Relaxed structures from a DFT study of an adlayer of NH on Al-terminated θ-CuAl2(001)

They can include metastable forms and reference structures, such as a clean host or a free molecule. Learned potentials proposed many of the starting structures, and made any amorphous part.

A slab (Al64Cu24H12N12), relaxed in rev-vdW-DF2 with the first 48 atoms held:
112
Lattice="12.0884 0 0 0 12.0884 0 0 0 22.5" pbc="T T F"
Al 3.979 0.957 6
Al 10.023 0.957 6
Al 0.957 2.065 6
Al 7.001 2.065 6
Al 5.088 3.979 6
Al 11.132 3.979 6
Al 2.065 5.088 6
Al 8.11 5.088 6
Al 3.979 7.001 6
Al 10.023 7.001 6
Al 0.957 8.11 6
Al 7.001 8.11 6
Al 5.088 10.023 6
Al 11.132 10.023 6
Al 2.065 11.132 6
Al 8.11 11.132 6
Cu 0 0 7.218
Cu 6.044 0 7.218
Cu 3.022 3.022 7.218
Cu 9.066 3.022 7.218
Cu 0 6.044 7.218
Cu 6.044 6.044 7.218
Cu 3.022 9.066 7.218
Cu 9.066 9.066 7.218
Al 2.065 0.957 8.435
Al 8.11 0.957 8.435
Al 5.088 2.065 8.435
Al 11.132 2.065 8.435
Al 0.957 3.979 8.435
Al 7.001 3.979 8.435
Al 3.979 5.088 8.435
Al 10.023 5.088 8.435
Al 2.065 7.001 8.435
Al 8.11 7.001 8.435
Al 5.088 8.11 8.435
Al 11.132 8.11 8.435
Al 0.957 10.023 8.435
Al 7.001 10.023 8.435
Al 3.979 11.132 8.435
Al 10.023 11.132 8.435
Cu 0 0 9.653
Cu 6.044 0 9.653
Cu 3.022 3.022 9.653
Cu 9.066 3.022 9.653
Cu 0 6.044 9.653
Cu 6.044 6.044 9.653
Cu 3.022 9.066 9.653
Cu 9.066 9.066 9.653
Al 3.909 0.936 10.705
Al 11.197 3.947 10.692
Al 3.961 7.013 10.73
Al 9.95 0.935 10.775
Al 7.039 2.028 10.844
Al 5.178 3.938 10.81
Al 2.023 5.107 10.813
Al 8.063 5.06 10.828
Al 9.983 6.982 10.766
Al 5.172 9.963 10.816
Al 11.203 9.968 10.788
Al 8.05 11.114 10.841
Al 1.047 2.065 10.88
Al 1.035 8.039 10.92
Al 7.098 8.055 10.923
Al 1.949 11.085 10.862
Cu 5.939 0.056 12.123
Cu 12.08 0.216 12.083
Cu 9.065 3.044 12.11
Cu 3.064 3.205 12.055
Cu 6.053 6.1 12.144
Cu 12.006 6.091 12.118
Cu 3.03 9.203 12.07
Cu 9.13 9.223 12.091
Al 11.25 2.432 12.894
Al 3.89 5.385 12.888
Al 3.757 11.427 12.877
Al 9.901 5.213 12.959
Al 9.876 11.383 13.02
Al 5.14 2.133 13.122
Al 5.252 8.18 13.128
Al 11.265 8.108 13.183
Al 7.769 1.415 13.418
Al 7.276 4.376 13.406
Al 1.206 4.494 13.381
Al 7.219 10.522 13.401
Al 1.857 1.482 13.598
Al 1.97 7.479 13.635
Al 1.026 10.484 13.587
Al 7.97 7.466 13.656
N 3.499 2.346 13.98
N 3.596 8.405 13.955
N 9.609 8.351 13.995
N 11.485 11.369 13.955
N 0.556 2.849 14.199
N 6.602 2.775 14.245
N 2.462 5.705 14.221
N 8.456 5.677 14.241
N 2.352 11.767 14.211
N 8.416 11.876 14.227
N 0.655 8.713 14.294
N 6.683 8.861 14.253
H 3.458 3.073 14.707
H 3.541 9.13 14.683
H 9.579 9.087 14.712
H 11.547 12.055 14.721
H 6.345 2.796 15.241
H 0.254 2.932 15.18
H 8.804 5.624 15.21
H 2.799 5.676 15.194
H 6.414 8.928 15.245
H 2.706 11.795 15.18
H 8.715 11.886 15.211
H 0.382 8.751 15.287

A slab (Al64Cu24H12N12), relaxed in rev-vdW-DF2 with the first 48 atoms held:
112
Lattice="12.0884 0 0 0 12.0884 0 0 0 22.5" pbc="T T F"
Al 3.979 0.957 6
Al 10.023 0.957 6
Al 0.957 2.065 6
Al 7.001 2.065 6
Al 5.088 3.979 6
Al 11.132 3.979 6
Al 2.065 5.088 6
Al 8.11 5.088 6
Al 3.979 7.001 6
Al 10.023 7.001 6
Al 0.957 8.11 6
Al 7.001 8.11 6
Al 5.088 10.023 6
Al 11.132 10.023 6
Al 2.065 11.132 6
Al 8.11 11.132 6
Cu 0 0 7.218
Cu 6.044 0 7.218
Cu 3.022 3.022 7.218
Cu 9.066 3.022 7.218
Cu 0 6.044 7.218
Cu 6.044 6.044 7.218
Cu 3.022 9.066 7.218
Cu 9.066 9.066 7.218
Al 2.065 0.957 8.435
Al 8.11 0.957 8.435
Al 5.088 2.065 8.435
Al 11.132 2.065 8.435
Al 0.957 3.979 8.435
Al 7.001 3.979 8.435
Al 3.979 5.088 8.435
Al 10.023 5.088 8.435
Al 2.065 7.001 8.435
Al 8.11 7.001 8.435
Al 5.088 8.11 8.435
Al 11.132 8.11 8.435
Al 0.957 10.023 8.435
Al 7.001 10.023 8.435
Al 3.979 11.132 8.435
Al 10.023 11.132 8.435
Cu 0 0 9.653
Cu 6.044 0 9.653
Cu 3.022 3.022 9.653
Cu 9.066 3.022 9.653
Cu 0 6.044 9.653
Cu 6.044 6.044 9.653
Cu 3.022 9.066 9.653
Cu 9.066 9.066 9.653
Al 5.102 3.932 10.712
Al 11.146 3.932 10.712
Al 2.079 11.178 10.712
Al 8.124 11.179 10.711
Al 2.105 5.17 10.813
Al 8.149 5.17 10.813
Al 5.127 9.94 10.813
Al 11.171 9.94 10.813
Al 3.995 1.047 10.866
Al 10.04 1.048 10.866
Al 0.973 1.975 10.866
Al 7.018 1.975 10.866
Al 4.015 7.05 10.854
Al 10.06 7.051 10.854
Al 0.994 8.059 10.854
Al 7.037 8.059 10.854
Cu 2.85 3.046 12.063
Cu 8.895 3.046 12.063
Cu 6.002 6.006 12.134
Cu 12.047 6.006 12.134
Cu 2.981 9.103 12.134
Cu 9.025 9.103 12.134
Cu 5.873 12.064 12.063
Cu 11.917 12.064 12.063
Al 0.658 3.828 12.884
Al 6.702 3.828 12.883
Al 3.68 11.281 12.884
Al 9.724 11.282 12.883
Al 3.903 5.206 13.112
Al 9.948 5.206 13.111
Al 0.882 9.904 13.111
Al 6.925 9.903 13.111
Al 1.627 7.277 13.429
Al 7.671 7.277 13.429
Al 4.649 7.832 13.429
Al 10.694 7.833 13.429
Al 1.556 1.084 13.588
Al 7.6 1.084 13.588
Al 4.578 1.937 13.587
Al 10.622 1.938 13.589
N 3.679 3.562 13.961
N 9.723 3.563 13.961
N 0.657 11.547 13.961
N 6.702 11.546 13.961
N 3.337 0.597 14.217
N 9.382 0.597 14.217
N 0.315 2.424 14.217
N 6.359 2.424 14.216
N 3.265 6.662 14.252
N 9.309 6.663 14.252
N 0.243 8.447 14.251
N 6.287 8.447 14.252
H 2.961 3.517 14.695
H 9.004 3.518 14.695
H 5.983 11.591 14.695
H 12.026 11.592 14.695
H 3.298 0.257 15.189
H 9.341 0.256 15.189
H 0.277 2.765 15.189
H 6.319 2.764 15.189
H 3.26 6.383 15.242
H 9.304 6.383 15.242
H 0.237 8.727 15.242
H 6.282 8.726 15.242

A slab (Al64Cu24H12N12), relaxed in rev-vdW-DF2 with the first 48 atoms held:
112
Lattice="12.0884 0 0 0 12.0884 0 0 0 22.5" pbc="T T F"
Al 3.979 0.957 6
Al 10.023 0.957 6
Al 0.957 2.065 6
Al 7.001 2.065 6
Al 5.088 3.979 6
Al 11.132 3.979 6
Al 2.065 5.088 6
Al 8.11 5.088 6
Al 3.979 7.001 6
Al 10.023 7.001 6
Al 0.957 8.11 6
Al 7.001 8.11 6
Al 5.088 10.023 6
Al 11.132 10.023 6
Al 2.065 11.132 6
Al 8.11 11.132 6
Cu 0 0 7.218
Cu 6.044 0 7.218
Cu 3.022 3.022 7.218
Cu 9.066 3.022 7.218
Cu 0 6.044 7.218
Cu 6.044 6.044 7.218
Cu 3.022 9.066 7.218
Cu 9.066 9.066 7.218
Al 2.065 0.957 8.435
Al 8.11 0.957 8.435
Al 5.088 2.065 8.435
Al 11.132 2.065 8.435
Al 0.957 3.979 8.435
Al 7.001 3.979 8.435
Al 3.979 5.088 8.435
Al 10.023 5.088 8.435
Al 2.065 7.001 8.435
Al 8.11 7.001 8.435
Al 5.088 8.11 8.435
Al 11.132 8.11 8.435
Al 0.957 10.023 8.435
Al 7.001 10.023 8.435
Al 3.979 11.132 8.435
Al 10.023 11.132 8.435
Cu 0 0 9.653
Cu 6.044 0 9.653
Cu 3.022 3.022 9.653
Cu 9.066 3.022 9.653
Cu 0 6.044 9.653
Cu 6.044 6.044 9.653
Cu 3.022 9.066 9.653
Cu 9.066 9.066 9.653
Al 3.938 0.968 10.723
Al 9.983 0.968 10.723
Al 3.94 7.014 10.723
Al 9.985 7.014 10.723
Al 5.174 3.922 10.809
Al 11.218 3.921 10.807
Al 2.012 5.09 10.805
Al 8.056 5.09 10.804
Al 5.175 9.965 10.808
Al 11.218 9.965 10.806
Al 2.009 11.133 10.808
Al 8.053 11.133 10.807
Al 1.03 2.018 10.912
Al 7.074 2.018 10.912
Al 1.031 8.061 10.912
Al 7.075 8.062 10.912
Cu 5.985 0.076 12.129
Cu 12.03 0.076 12.129
Cu 3.045 3.176 12.059
Cu 9.088 3.177 12.059
Cu 5.985 6.12 12.128
Cu 12.029 6.121 12.128
Cu 3.047 9.22 12.06
Cu 9.09 9.22 12.059
Al 3.823 5.389 12.878
Al 9.867 5.389 12.878
Al 3.824 11.433 12.878
Al 9.868 11.433 12.878
Al 5.182 2.13 13.135
Al 11.226 2.13 13.135
Al 5.183 8.173 13.135
Al 11.227 8.174 13.135
Al 1.16 4.443 13.37
Al 7.204 4.442 13.369
Al 1.159 10.487 13.371
Al 7.203 10.486 13.37
Al 1.879 1.445 13.619
Al 7.924 1.445 13.619
Al 1.881 7.49 13.62
Al 7.925 7.491 13.62
N 3.522 2.343 13.964
N 9.566 2.345 13.963
N 3.523 8.387 13.965
N 9.567 8.389 13.965
N 0.586 2.805 14.237
N 6.631 2.804 14.237
N 2.389 5.702 14.209
N 8.432 5.702 14.209
N 0.586 8.849 14.238
N 6.631 8.848 14.238
N 2.389 11.747 14.209
N 8.432 11.746 14.209
H 3.47 3.068 14.693
H 9.514 3.069 14.693
H 3.471 9.113 14.693
H 9.515 9.114 14.693
H 0.344 2.885 15.235
H 6.389 2.885 15.235
H 2.736 5.668 15.179
H 8.779 5.667 15.179
H 0.344 8.928 15.235
H 6.389 8.928 15.236
H 2.736 11.714 15.178
H 8.779 11.713 15.179

A slab (Al64Cu24H12N12), relaxed in rev-vdW-DF2 with the first 48 atoms held:
112
Lattice="12.0884 0 0 0 12.0884 0 0 0 22.5" pbc="T T F"
Al 3.979 0.957 6
Al 10.023 0.957 6
Al 0.957 2.065 6
Al 7.001 2.065 6
Al 5.088 3.979 6
Al 11.132 3.979 6
Al 2.065 5.088 6
Al 8.11 5.088 6
Al 3.979 7.001 6
Al 10.023 7.001 6
Al 0.957 8.11 6
Al 7.001 8.11 6
Al 5.088 10.023 6
Al 11.132 10.023 6
Al 2.065 11.132 6
Al 8.11 11.132 6
Cu 0 0 7.218
Cu 6.044 0 7.218
Cu 3.022 3.022 7.218
Cu 9.066 3.022 7.218
Cu 0 6.044 7.218
Cu 6.044 6.044 7.218
Cu 3.022 9.066 7.218
Cu 9.066 9.066 7.218
Al 2.065 0.957 8.435
Al 8.11 0.957 8.435
Al 5.088 2.065 8.435
Al 11.132 2.065 8.435
Al 0.957 3.979 8.435
Al 7.001 3.979 8.435
Al 3.979 5.088 8.435
Al 10.023 5.088 8.435
Al 2.065 7.001 8.435
Al 8.11 7.001 8.435
Al 5.088 8.11 8.435
Al 11.132 8.11 8.435
Al 0.957 10.023 8.435
Al 7.001 10.023 8.435
Al 3.979 11.132 8.435
Al 10.023 11.132 8.435
Cu 0 0 9.653
Cu 6.044 0 9.653
Cu 3.022 3.022 9.653
Cu 9.066 3.022 9.653
Cu 0 6.044 9.653
Cu 6.044 6.044 9.653
Cu 3.022 9.066 9.653
Cu 9.066 9.066 9.653
Al 3.887 0.919 10.689
Al 5.172 3.916 10.738
Al 10.005 7.012 10.739
Al 9.956 0.944 10.776
Al 1 2.08 10.838
Al 11.192 3.957 10.788
Al 2.025 5.062 10.829
Al 8.058 5.108 10.81
Al 3.939 6.983 10.756
Al 5.17 9.964 10.817
Al 11.207 9.973 10.796
Al 8.05 11.111 10.831
Al 7.086 2 10.895
Al 1.052 8.036 10.915
Al 7.09 8.057 10.928
Al 1.938 11.091 10.904
Cu 5.982 0.059 12.112
Cu 12.024 0.21 12.079
Cu 3.088 3.074 12.103
Cu 9.048 3.202 12.056
Cu 5.977 6.111 12.118
Cu 12.077 6.082 12.14
Cu 3.041 9.231 12.093
Cu 9.132 9.224 12.076
Al 9.883 5.385 12.896
Al 3.801 11.492 12.895
Al 5.19 2.232 12.954
Al 3.915 5.22 12.97
Al 11.19 2.31 13.061
Al 5.221 8.155 13.139
Al 9.866 11.346 13.071
Al 11.287 8.129 13.169
Al 1.783 1.49 13.405
Al 1.275 4.41 13.398
Al 7.199 4.46 13.384
Al 7.176 10.474 13.379
Al 7.896 1.437 13.616
Al 1.964 7.443 13.648
Al 7.968 7.5 13.634
Al 1.05 10.534 13.608
N 9.557 2.3 13.975
N 3.576 8.386 13.962
N 9.62 8.372 13.982
N 11.479 11.353 14.013
N 0.576 2.817 14.235
N 6.589 2.805 14.203
N 2.47 5.677 14.243
N 8.437 5.709 14.22
N 2.393 11.897 14.201
N 0.675 8.736 14.284
N 6.658 8.828 14.252
N 8.336 11.747 14.253
H 9.496 2.998 14.731
H 3.516 9.106 14.692
H 9.599 9.091 14.718
H 11.515 12.051 14.769
H 0.32 2.854 15.23
H 6.296 2.867 15.189
H 2.798 5.628 15.218
H 8.783 5.673 15.19
H 6.413 8.908 15.248
H 8.647 11.713 15.235
H 2.702 11.959 15.182
H 0.38 8.771 15.272

A slab (Al64Cu24H16N16), relaxed in rev-vdW-DF2 with the first 48 atoms held:
120
Lattice="12.0884 0 0 0 12.0884 0 0 0 22.5" pbc="T T F"
Al 3.979 0.957 6
Al 10.023 0.957 6
Al 0.957 2.065 6
Al 7.001 2.065 6
Al 5.088 3.979 6
Al 11.132 3.979 6
Al 2.065 5.088 6
Al 8.11 5.088 6
Al 3.979 7.001 6
Al 10.023 7.001 6
Al 0.957 8.11 6
Al 7.001 8.11 6
Al 5.088 10.023 6
Al 11.132 10.023 6
Al 2.065 11.132 6
Al 8.11 11.132 6
Cu 0 0 7.218
Cu 6.044 0 7.218
Cu 3.022 3.022 7.218
Cu 9.066 3.022 7.218
Cu 0 6.044 7.218
Cu 6.044 6.044 7.218
Cu 3.022 9.066 7.218
Cu 9.066 9.066 7.218
Al 2.065 0.957 8.435
Al 8.11 0.957 8.435
Al 5.088 2.065 8.435
Al 11.132 2.065 8.435
Al 0.957 3.979 8.435
Al 7.001 3.979 8.435
Al 3.979 5.088 8.435
Al 10.023 5.088 8.435
Al 2.065 7.001 8.435
Al 8.11 7.001 8.435
Al 5.088 8.11 8.435
Al 11.132 8.11 8.435
Al 0.957 10.023 8.435
Al 7.001 10.023 8.435
Al 3.979 11.132 8.435
Al 10.023 11.132 8.435
Cu 0 0 9.653
Cu 6.044 0 9.653
Cu 3.022 3.022 9.653
Cu 9.066 3.022 9.653
Cu 0 6.044 9.653
Cu 6.044 6.044 9.653
Cu 3.022 9.066 9.653
Cu 9.066 9.066 9.653
Al 11.183 3.872 10.722
Al 5.091 9.986 10.75
Al 5.126 3.939 10.805
Al 2.167 5.148 10.76
Al 8.134 5.161 10.772
Al 8.135 11.053 10.835
Al 9.953 1.007 10.862
Al 7.046 1.961 10.892
Al 10.175 7.1 10.887
Al 4.009 7.153 10.909
Al 6.977 8.049 10.872
Al 0.958 8.072 10.886
Al 2.026 11.258 10.866
Al 4.103 1.082 10.951
Al 1.027 1.999 10.996
Al 11.055 10.04 10.97
Cu 3.009 3.124 11.965
Cu 0.053 5.818 12.035
Cu 8.95 8.946 11.98
Cu 11.879 0.105 12.068
Cu 8.872 3.065 12.112
Cu 5.861 6.094 12.103
Cu 2.773 9.196 12.128
Cu 6.069 11.892 12.092
Al 9.962 5.399 13.002
Al 3.852 11.416 13.047
Al 6.744 3.821 13.064
Al 0.703 10.054 13.245
Al 3.853 5.226 13.267
Al 10.867 2.174 13.579
Al 7.695 7.098 13.582
Al 1.595 7.219 13.573
Al 4.829 8.184 13.58
Al 7.746 1.199 13.67
Al 1.621 3.793 13.839
Al 10.382 8.381 13.848
Al 7.809 9.937 13.838
Al 1.299 0.752 13.935
Al 4.229 2.276 13.886
N 9.923 3.765 13.851
N 0.822 5.505 13.921
N 3.881 9.771 13.913
N 6.957 11.603 13.947
N 6.8 5.459 13.975
Al 10.589 11.467 14.109
N 3.452 6.899 14.228
N 3.214 0.658 14.333
N 6.181 2.393 14.27
N 9.467 6.763 14.293
N 0.21 8.436 14.253
N 6.624 8.47 14.411
N 9.594 0.974 14.494
N 0.498 2.397 14.51
H 0.064 5.568 14.615
H 6.206 11.633 14.648
H 9.283 3.713 14.655
N 3.435 3.886 14.676
H 3.263 9.675 14.732
H 6.193 5.533 14.807
N 9.586 9.938 14.76
N 0.378 11.337 14.754
H 6.267 2.741 15.24
H 9.453 6.367 15.245
H 3.403 6.683 15.24
H 3.342 0.278 15.285
H 0.278 8.651 15.262
H 6.518 8.435 15.438
H 9.511 1.111 15.517
H 0.334 2.501 15.524
H 3.549 4.146 15.674
H 0.587 11.033 15.722
H 9.593 9.964 15.797

A slab (Al64Cu24H16N16), relaxed in rev-vdW-DF2 with the first 48 atoms held:
120
Lattice="12.0884 0 0 0 12.0884 0 0 0 22.5" pbc="T T F"
Al 3.979 0.957 6
Al 10.023 0.957 6
Al 0.957 2.065 6
Al 7.001 2.065 6
Al 5.088 3.979 6
Al 11.132 3.979 6
Al 2.065 5.088 6
Al 8.11 5.088 6
Al 3.979 7.001 6
Al 10.023 7.001 6
Al 0.957 8.11 6
Al 7.001 8.11 6
Al 5.088 10.023 6
Al 11.132 10.023 6
Al 2.065 11.132 6
Al 8.11 11.132 6
Cu 0 0 7.218
Cu 6.044 0 7.218
Cu 3.022 3.022 7.218
Cu 9.066 3.022 7.218
Cu 0 6.044 7.218
Cu 6.044 6.044 7.218
Cu 3.022 9.066 7.218
Cu 9.066 9.066 7.218
Al 2.065 0.957 8.435
Al 8.11 0.957 8.435
Al 5.088 2.065 8.435
Al 11.132 2.065 8.435
Al 0.957 3.979 8.435
Al 7.001 3.979 8.435
Al 3.979 5.088 8.435
Al 10.023 5.088 8.435
Al 2.065 7.001 8.435
Al 8.11 7.001 8.435
Al 5.088 8.11 8.435
Al 11.132 8.11 8.435
Al 0.957 10.023 8.435
Al 7.001 10.023 8.435
Al 3.979 11.132 8.435
Al 10.023 11.132 8.435
Cu 0 0 9.653
Cu 6.044 0 9.653
Cu 3.022 3.022 9.653
Cu 9.066 3.022 9.653
Cu 0 6.044 9.653
Cu 6.044 6.044 9.653
Cu 3.022 9.066 9.653
Cu 9.066 9.066 9.653
Al 2.073 11.235 10.721
Al 2.059 5.116 10.81
Al 8.153 5.132 10.77
Al 3.964 7.041 10.787
Al 7.006 8.075 10.802
Al 5.088 10.02 10.845
Al 8.134 11.14 10.812
Al 4.115 1.131 10.894
Al 7.053 2.002 10.851
Al 11.101 3.907 10.919
Al 5.118 3.961 10.88
Al 10.105 7.09 10.945
Al 0.977 8.068 10.87
Al 0.977 2.011 10.966
Al 11.088 10.021 10.984
Al 10.091 1.023 11.068
Cu 2.967 3.143 11.962
Cu 8.934 9.054 11.955
Cu 2.937 9.181 12.037
Cu 8.977 3.085 12.095
Cu 12.02 5.931 12.096
Cu 5.924 6.109 12.077
Cu 0.033 12.019 12.089
Cu 5.978 12.001 12.139
Al 3.627 11.761 13.044
Al 6.973 4.041 13.117
Al 3.837 5.479 13.187
Al 4.955 8.199 13.193
Al 9.953 5.58 13.436
Al 7.752 7.422 13.566
Al 1.581 7.465 13.551
Al 7.801 1.487 13.742
Al 7.816 10.227 13.736
Al 1.609 4.06 13.778
Al 10.431 8.741 13.825
N 2.812 10.244 13.799
Al 0.937 10.429 13.769
Al 4.258 2.581 13.921
N 6.946 5.734 13.932
N 0.84 5.771 13.929
N 6.983 11.891 13.922
Al 1.232 1.109 13.972
Al 10.574 2.853 14.049
N 3.489 7.216 14.133
Al 10.613 11.873 14.109
N 6.217 2.679 14.292
N 0.253 8.718 14.309
N 6.53 8.779 14.266
N 3.183 1.031 14.394
N 9.466 7.21 14.403
N 0.417 2.738 14.47
N 3.426 4.201 14.615
H 3.214 9.781 14.625
N 9.566 1.321 14.673
H 0.115 5.749 14.666
N 9.593 10.309 14.655
H 6.264 11.925 14.655
H 6.328 5.79 14.758
N 10.198 4.447 14.859
N 0.285 11.801 14.985
H 3.543 7.039 15.153
H 3.292 0.604 15.329
H 6.312 3.018 15.265
H 0.265 8.684 15.344
H 6.325 8.736 15.277
H 9.47 6.915 15.391
H 0.363 2.873 15.495
H 3.518 4.528 15.594
H 9.48 4.517 15.585
H 9.481 1.256 15.704
H 9.57 10.332 15.691
H 0.38 11.717 16.011

A slab (Al64Cu24H16N16), relaxed in rev-vdW-DF2 with the first 48 atoms held:
120
Lattice="12.0884 0 0 0 12.0884 0 0 0 22.5" pbc="T T F"
Al 3.979 0.957 6
Al 10.023 0.957 6
Al 0.957 2.065 6
Al 7.001 2.065 6
Al 5.088 3.979 6
Al 11.132 3.979 6
Al 2.065 5.088 6
Al 8.11 5.088 6
Al 3.979 7.001 6
Al 10.023 7.001 6
Al 0.957 8.11 6
Al 7.001 8.11 6
Al 5.088 10.023 6
Al 11.132 10.023 6
Al 2.065 11.132 6
Al 8.11 11.132 6
Cu 0 0 7.218
Cu 6.044 0 7.218
Cu 3.022 3.022 7.218
Cu 9.066 3.022 7.218
Cu 0 6.044 7.218
Cu 6.044 6.044 7.218
Cu 3.022 9.066 7.218
Cu 9.066 9.066 7.218
Al 2.065 0.957 8.435
Al 8.11 0.957 8.435
Al 5.088 2.065 8.435
Al 11.132 2.065 8.435
Al 0.957 3.979 8.435
Al 7.001 3.979 8.435
Al 3.979 5.088 8.435
Al 10.023 5.088 8.435
Al 2.065 7.001 8.435
Al 8.11 7.001 8.435
Al 5.088 8.11 8.435
Al 11.132 8.11 8.435
Al 0.957 10.023 8.435
Al 7.001 10.023 8.435
Al 3.979 11.132 8.435
Al 10.023 11.132 8.435
Cu 0 0 9.653
Cu 6.044 0 9.653
Cu 3.022 3.022 9.653
Cu 9.066 3.022 9.653
Cu 0 6.044 9.653
Cu 6.044 6.044 9.653
Cu 3.022 9.066 9.653
Cu 9.066 9.066 9.653
Al 11.165 3.926 10.729
Al 5.121 9.97 10.729
Al 5.082 3.934 10.848
Al 2.131 5.104 10.801
Al 8.144 5.201 10.771
Al 11.126 9.979 10.848
Al 8.175 11.148 10.8
Al 2.1 11.245 10.771
Al 4.132 1.097 10.931
Al 10.037 1.065 10.874
Al 0.953 2.001 10.901
Al 7.043 1.981 10.906
Al 3.993 7.109 10.874
Al 10.176 7.141 10.931
Al 0.999 8.025 10.906
Al 6.997 8.045 10.901
Cu 2.894 3.019 11.997
Cu 8.939 9.064 11.997
Cu 11.882 0.057 12.108
Cu 8.898 3.138 12.081
Cu 0.033 5.857 12.061
Cu 5.837 6.101 12.108
Cu 2.854 9.182 12.081
Cu 6.077 11.901 12.061
Al 6.778 3.885 13.039
Al 9.964 5.391 13.048
Al 0.734 9.929 13.039
Al 3.92 11.435 13.048
Al 3.805 5.276 13.219
Al 9.849 11.32 13.219
Al 1.633 1.057 13.589
Al 7.578 1.204 13.622
Al 10.82 2.114 13.587
Al 7.677 7.101 13.589
Al 1.534 7.248 13.622
Al 4.775 8.158 13.587
Al 4.296 2.385 13.889
N 9.907 3.732 13.873
Al 1.571 3.872 13.876
Al 10.341 8.43 13.889
N 3.863 9.775 13.874
Al 7.614 9.917 13.876
N 6.817 5.475 14.003
N 0.747 5.557 13.997
N 0.773 11.519 14.003
N 6.791 11.601 13.998
N 9.427 0.878 14.236
N 3.382 6.922 14.236
N 3.414 0.743 14.306
N 6.208 2.484 14.267
N 9.458 6.788 14.306
N 0.163 8.528 14.266
N 0.501 2.381 14.443
N 6.545 8.425 14.443
H 9.237 3.667 14.651
N 3.413 3.955 14.653
H 12.072 5.608 14.684
H 3.192 9.712 14.651
N 9.457 9.999 14.652
H 6.029 11.653 14.686
H 6.201 5.526 14.828
H 0.156 11.571 14.827
H 9.401 0.63 15.239
H 6.333 2.817 15.236
H 3.357 6.674 15.239
H 0.289 8.861 15.236
H 3.372 0.371 15.267
H 9.417 6.415 15.267
H 0.405 2.332 15.47
H 6.45 8.376 15.47
H 3.557 4.254 15.636
H 9.601 10.299 15.634

A slab (Al64Cu24H16N16), relaxed in rev-vdW-DF2 with the first 48 atoms held:
120
Lattice="12.0884 0 0 0 12.0884 0 0 0 22.5" pbc="T T F"
Al 3.979 0.957 6
Al 10.023 0.957 6
Al 0.957 2.065 6
Al 7.001 2.065 6
Al 5.088 3.979 6
Al 11.132 3.979 6
Al 2.065 5.088 6
Al 8.11 5.088 6
Al 3.979 7.001 6
Al 10.023 7.001 6
Al 0.957 8.11 6
Al 7.001 8.11 6
Al 5.088 10.023 6
Al 11.132 10.023 6
Al 2.065 11.132 6
Al 8.11 11.132 6
Cu 0 0 7.218
Cu 6.044 0 7.218
Cu 3.022 3.022 7.218
Cu 9.066 3.022 7.218
Cu 0 6.044 7.218
Cu 6.044 6.044 7.218
Cu 3.022 9.066 7.218
Cu 9.066 9.066 7.218
Al 2.065 0.957 8.435
Al 8.11 0.957 8.435
Al 5.088 2.065 8.435
Al 11.132 2.065 8.435
Al 0.957 3.979 8.435
Al 7.001 3.979 8.435
Al 3.979 5.088 8.435
Al 10.023 5.088 8.435
Al 2.065 7.001 8.435
Al 8.11 7.001 8.435
Al 5.088 8.11 8.435
Al 11.132 8.11 8.435
Al 0.957 10.023 8.435
Al 7.001 10.023 8.435
Al 3.979 11.132 8.435
Al 10.023 11.132 8.435
Cu 0 0 9.653
Cu 6.044 0 9.653
Cu 3.022 3.022 9.653
Cu 9.066 3.022 9.653
Cu 0 6.044 9.653
Cu 6.044 6.044 9.653
Cu 3.022 9.066 9.653
Cu 9.066 9.066 9.653
Al 11.165 3.874 10.713
Al 5.162 9.88 10.742
Al 8.164 11.194 10.71
Al 5.133 3.931 10.802
Al 2.141 5.108 10.797
Al 8.101 5.126 10.839
Al 11.206 10.024 10.815
Al 2.05 11.222 10.849
Al 4.061 1.065 10.943
Al 10.014 1.052 10.881
Al 7.007 1.966 10.894
Al 4.031 7.086 10.875
Al 10.142 7.113 10.924
Al 1.004 7.97 10.909
Al 1.052 2.017 10.988
Al 7.173 7.918 10.992
Cu 11.956 0.084 12.014
Cu 3.051 3.113 11.971
Cu 9.081 9.266 12.047
Cu 5.966 11.897 12.038
Cu 12.059 5.799 12.065
Cu 5.943 5.972 12.084
Cu 2.821 9.089 12.096
Cu 8.768 3.005 12.161
Al 9.861 5.251 12.974
Al 3.816 11.272 13.026
Al 6.959 9.746 13.098
Al 0.75 9.885 13.194
Al 4.016 5.037 13.411
Al 6.713 3.922 13.468
Al 7.699 1.034 13.62
Al 10.844 2.035 13.587
Al 1.631 6.989 13.581
Al 4.703 7.94 13.555
Al 10.595 7.979 13.596
Al 1.279 0.6 13.94
Al 4.235 2.107 13.867
Al 1.644 3.64 13.861
N 9.896 3.622 13.856
N 0.8 5.319 13.924
N 3.854 9.611 13.895
Al 10.595 11.325 13.87
N 6.864 11.444 13.89
Al 7.426 6.68 13.987
N 9.763 9.648 13.98
N 9.376 6.654 14.232
N 0.319 8.249 14.221
N 3.194 0.503 14.314
N 6.178 2.213 14.293
N 3.421 6.692 14.267
N 6.464 8.312 14.328
N 9.557 0.762 14.414
N 0.484 2.244 14.516
H 0.041 5.363 14.616
H 6.151 11.514 14.63
H 9.28 3.591 14.68
N 3.434 3.675 14.728
H 3.237 9.548 14.72
H 9.027 9.575 14.695
N 0.342 11.158 14.663
N 6.965 5.108 14.86
H 9.508 6.294 15.19
H 0.29 8.481 15.227
H 3.331 0.135 15.27
H 6.215 2.428 15.306
H 3.393 6.522 15.285
H 6.374 8.67 15.293
H 9.482 0.812 15.445
H 0.338 2.356 15.532
H 0.47 10.826 15.635
H 3.574 3.883 15.734
H 7.304 4.854 15.797
